Relaxed structures: Pm-3m LuMg(110) on R-3c Al6Ge5(10-11)

6 cells of LuMg(110) on 2 of Al6Ge5(10-11), with [1-10] along [10-1-2]; the film is strained by +2.6% and −3.0% in the plane and −0.6% along its normal. The learned potential PET-MAD placed the film on the substrate, for up to three pairs of terminations. DFT then relaxed up to 6 Å on each side of the interface, with the rest of the substrate held and the rest of the film rigid, and the same atoms of each slab alone.

The interface (72 Al, 60 Ge, 30 Lu and 30 Mg atoms), relaxed in r2SCAN+rVV10:
192
Lattice="6.7711 7.5983 0 -8.5267 7.5983 0 0 0 48" pbc="T T F"
Ge -0.944 1.045 7.232
Ge -1.822 8.643 7.232
Ge -3.914 4.057 7.549
Ge -4.792 11.656 7.549
Al -1.521 3.393 7.606
Al -2.399 10.992 7.606
Al -3.192 6.586 7.747
Al 4.457 6.586 7.747
Ge -0.394 5.582 8.434
Ge -1.271 13.18 8.434
Al -7.5 8.162 8.647
Al 0.149 8.162 8.647
Ge -6.129 10.185 9.24
Ge 1.52 10.185 9.24
Al -2.582 4.872 9.618
Al -3.46 12.471 9.618
Al -2.343 8.741 9.801
Al 5.306 8.741 9.801
Ge -4.188 6.913 10.045
Ge 3.461 6.913 10.045
Al 0.392 3.788 10.19
Al -0.486 11.387 10.19
Al -6.57 6.358 10.578
Al 1.079 6.358 10.578
Al -4.709 9.223 11.09
Al 2.94 9.222 11.09
Ge -1.803 3.264 11.383
Ge -2.68 10.862 11.383
Ge 0.318 0.432 11.51
Ge -0.559 8.03 11.51
Al -3.501 5.343 12.013
Al 4.148 5.343 12.013
Ge 1.823 4.623 12.41
Ge 0.946 12.222 12.41
Al 1.305 2.208 13.011
Al 0.427 9.806 13.011
Ge -1.789 6.576 13.214
Ge 5.86 6.576 13.214
Ge -4.984 8.57 13.541
Ge 2.664 8.57 13.541
Al -2.52 3.052 13.752
Al -3.397 10.65 13.752
Al -0.061 5.067 14.183
Al -0.939 12.666 14.183
Al -5.206 6.189 14.405
Al 2.443 6.189 14.405
Al -2.747 8.205 14.835
Al 4.902 8.205 14.835
Ge -0.282 2.686 15.046
Ge -1.16 10.285 15.046
Ge -3.478 4.681 15.373
Ge 4.171 4.681 15.373
Al -6.572 9.049 15.576
Al 1.077 9.049 15.576
Ge -7.09 6.633 16.177
Ge 0.559 6.633 16.177
Al -1.781 5.841 16.778
Al -2.659 13.44 16.778
Ge 2.913 3.269 16.982
Ge 2.035 10.867 16.982
Ge -3.265 7.922 17.308
Ge 4.383 7.922 17.308
Al -0.504 2.139 17.519
Al -1.382 9.737 17.519
Al 1.217 4.813 17.95
Al 0.339 12.411 17.95
Al -5.606 7.429 18.172
Al 2.043 7.429 18.172
Al -3.885 10.103 18.602
Al 3.764 10.103 18.602
Ge -1.123 4.32 18.813
Ge -2.001 11.918 18.813
Ge 1.225 1.374 19.14
Ge 0.347 8.973 19.14
Al -2.608 6.4 19.343
Al 5.041 6.4 19.343
Ge -4.948 5.608 19.944
Ge 2.701 5.608 19.944
Al 2.183 3.193 20.545
Al 1.305 10.791 20.545
Ge -0.911 7.561 20.749
Ge 6.738 7.561 20.749
Ge -4.107 9.555 21.076
Ge 3.542 9.555 21.076
Al -1.642 4.037 21.286
Al -2.52 11.635 21.286
Al 0.817 6.053 21.717
Al -0.061 13.651 21.717
Al -4.328 7.174 21.939
Al 3.321 7.174 21.939
Al -0.992 1.592 22.37
Al -1.869 9.19 22.37
Ge 0.595 3.671 22.581
Ge -0.282 11.27 22.581
Ge -2.6 5.666 22.907
Ge 5.049 5.666 22.907
Al -5.694 10.034 23.11
Al 1.955 10.034 23.11
Ge 1.45 7.631 23.706
Ge -6.082 7.625 23.851
Al -1.688 14.45 24.178
Al -0.951 6.927 24.262
Ge -3.881 4.287 24.494
Ge 3.776 4.26 24.652
Ge -2.481 8.941 24.759
Ge 5.317 8.853 24.871
Al -0.659 10.696 24.994
Al 0.462 3.065 25.131
Al 2.027 5.862 25.525
Al -5.214 5.991 25.735
Al 2.922 8.572 25.675
Al -4.819 9.114 25.658
Al -2.156 3.497 26.052
Ge -0.388 5.313 26.132
Ge -0.877 12.901 26.113
Al -3.078 11.488 26.545
Al 5.853 7.008 26.676
Ge 1.046 9.873 26.719
Al -1.099 8.417 26.773
Ge 1.632 2.566 27.437
Ge 2.365 7.184 27.782
Ge -4.211 6.737 28.013
Al -1.643 6.26 28.232
Al 0.955 4.995 28.333
Al -4.587 9.351 28.329
Al 1.524 11.783 28.308
Ge 4.514 5.539 28.41
Ge -2.059 10.114 28.434
Ge 0.351 0.676 28.466
Ge -2.631 3.454 28.481
Al 4.469 8.391 28.58
Al -1.23 12.913 28.605
Lu 0.139 8.597 29.403
Lu -6.168 7.33 30.27
Lu -0.763 2.538 30.435
Mg 2.34 3.116 30.363
Lu -3.473 5.13 30.527
Lu 2.763 6.377 30.486
Mg -2.95 8.257 30.482
Mg 5.912 6.96 30.637
Mg 2.884 9.627 30.625
Lu -3.128 11.457 30.555
Mg -0.375 5.777 30.738
Mg 0.121 11.727 30.74
Mg 0.772 1.188 32.926
Mg 1.171 7.66 32.874
Mg -1.448 10.047 32.895
Lu -4.67 9.486 33.018
Mg -2.044 3.804 33.065
Lu 1.093 4.381 33.099
Mg 4.137 5.089 33.117
Mg -4.991 6.319 33.074
Lu 4.398 8.242 33.108
Lu -1.915 6.942 33.165
Lu 1.655 10.794 33.216
Lu -1.288 13.248 33.164
Lu -0.659 2.53 35.671
Mg 2.455 3.163 35.671
Lu -3.501 5.062 35.671
Mg -0.388 5.696 35.671
Lu 2.726 6.329 35.671
Mg 5.84 6.962 35.671
Lu -6.344 7.595 35.671
Mg -3.23 8.228 35.671
Lu -0.116 8.862 35.671
Mg 2.998 9.495 35.671
Lu -2.958 11.394 35.671
Mg 0.156 12.028 35.671
Mg 0.763 1.262 38.186
Mg -2.079 3.795 38.186
Mg 4.148 5.062 38.186
Mg -4.922 6.328 38.186
Mg 1.306 7.594 38.186
Mg -1.536 10.127 38.186
Lu 1.036 4.428 38.304
Lu -1.806 6.961 38.304
Lu 4.421 8.227 38.304
Lu -4.649 9.494 38.304
Lu 1.579 10.76 38.304
Lu -1.263 13.293 38.304
Lu -0.657 2.53 40.684
Lu -3.499 5.063 40.684
Lu 2.729 6.329 40.684
Lu -6.341 7.596 40.684
Lu -0.113 8.862 40.684
Lu -2.955 11.395 40.684
Mg 2.457 3.164 40.869
Mg -0.385 5.697 40.869
Mg 5.843 6.963 40.869
Mg -3.228 8.229 40.869
Mg 3 9.496 40.869
Mg 0.158 12.028 40.869

The strained slab of Pm-3m LuMg(110) alone (30 Lu and 30 Mg atoms), relaxed in r2SCAN+rVV10:
60
Lattice="6.7711 7.5983 0 -8.5267 7.5983 0 0 0 24" pbc="T T F"
Mg 2.481 3.171 6.712
Mg -0.362 5.704 6.712
Mg 5.866 6.97 6.712
Mg -3.204 8.236 6.712
Mg 3.024 9.503 6.712
Mg 0.182 12.036 6.712
Lu -0.634 2.538 6.941
Lu -3.476 5.071 6.941
Lu 2.752 6.337 6.941
Lu -6.318 7.603 6.941
Lu -0.09 8.87 6.941
Lu -2.932 11.402 6.941
Lu 1.059 4.436 9.335
Lu -1.783 6.969 9.335
Lu 4.445 8.235 9.335
Lu -4.625 9.502 9.335
Lu 1.603 10.768 9.335
Lu -1.24 13.301 9.335
Mg 0.787 1.27 9.458
Mg -2.055 3.803 9.458
Mg 4.173 5.07 9.458
Mg -4.897 6.336 9.458
Mg 1.33 7.602 9.458
Mg -1.512 10.135 9.458
Lu -0.634 2.538 12.001
Mg 2.48 3.171 12.001
Lu -3.476 5.07 12.001
Mg -0.363 5.703 12.001
Lu 2.751 6.337 12.001
Mg 5.865 6.97 12.001
Lu -6.319 7.603 12.001
Mg -3.205 8.236 12.001
Lu -0.091 8.869 12.001
Mg 3.023 9.503 12.001
Lu -2.933 11.402 12.001
Mg 0.181 12.035 12.001
Mg 0.788 1.27 14.516
Mg -2.054 3.803 14.516
Mg 4.173 5.069 14.516
Mg -4.897 6.336 14.516
Mg 1.331 7.602 14.516
Mg -1.511 10.135 14.516
Lu 1.061 4.436 14.633
Lu -1.781 6.969 14.633
Lu 4.446 8.235 14.633
Lu -4.624 9.502 14.633
Lu 1.604 10.768 14.633
Lu -1.238 13.301 14.633
Lu -0.631 2.538 17.014
Lu -3.474 5.071 17.014
Lu 2.754 6.337 17.014
Lu -6.316 7.604 17.014
Lu -0.088 8.87 17.014
Lu -2.93 11.403 17.014
Mg 2.482 3.172 17.199
Mg -0.36 5.704 17.199
Mg 5.867 6.971 17.199
Mg -3.203 8.237 17.199
Mg 3.025 9.503 17.199
Mg 0.183 12.036 17.199
